Relaxed structures: Fm-3m Ag(111) on P-1 Mg2V2O7(010)

7 cells of Ag(111) on 1 of Mg2V2O7(010), with [1-21] along [100]; the film is strained by +2.1% and −1.9% in the plane and +0.1% along its normal. The learned potential PET-MAD placed the film on the substrate, for up to three pairs of terminations. DFT then relaxed up to 6 Å on each side of the interface, with the rest of the substrate held and the rest of the film rigid, and the same atoms of each slab alone.

The strained slab of Fm-3m Ag(111) alone (Ag35), relaxed in r2SCAN+rVV10:
35
Lattice="4.923 0 0 2.2306 10.274 0 0 0 23.04" pbc="T T F"
Ag 1.888 1.181 6.818
Ag 4.317 2.648 6.817
Ag 1.822 4.116 6.817
Ag 4.253 5.583 6.82
Ag 1.756 7.052 6.821
Ag 4.186 8.52 6.821
Ag 6.612 9.988 6.82
Ag 5.135 1.206 9.181
Ag 2.641 2.673 9.178
Ag 5.071 4.139 9.18
Ag 2.575 5.604 9.181
Ag 5.001 7.073 9.179
Ag 2.507 8.542 9.18
Ag 4.936 10.011 9.18
Ag 3.449 1.228 11.522
Ag 0.954 2.696 11.522
Ag 3.383 4.164 11.522
Ag 5.811 5.632 11.522
Ag 3.317 7.099 11.522
Ag 5.746 8.567 11.522
Ag 3.251 10.035 11.522
Ag 1.768 1.251 13.862
Ag 4.197 2.718 13.862
Ag 1.702 4.186 13.862
Ag 4.131 5.654 13.862
Ag 1.636 7.121 13.862
Ag 4.065 8.589 13.862
Ag 6.493 10.057 13.862
Ag 5.019 1.272 16.223
Ag 2.525 2.74 16.223
Ag 4.954 4.208 16.223
Ag 2.459 5.676 16.223
Ag 4.888 7.143 16.223
Ag 2.393 8.611 16.223
Ag 4.822 10.079 16.223
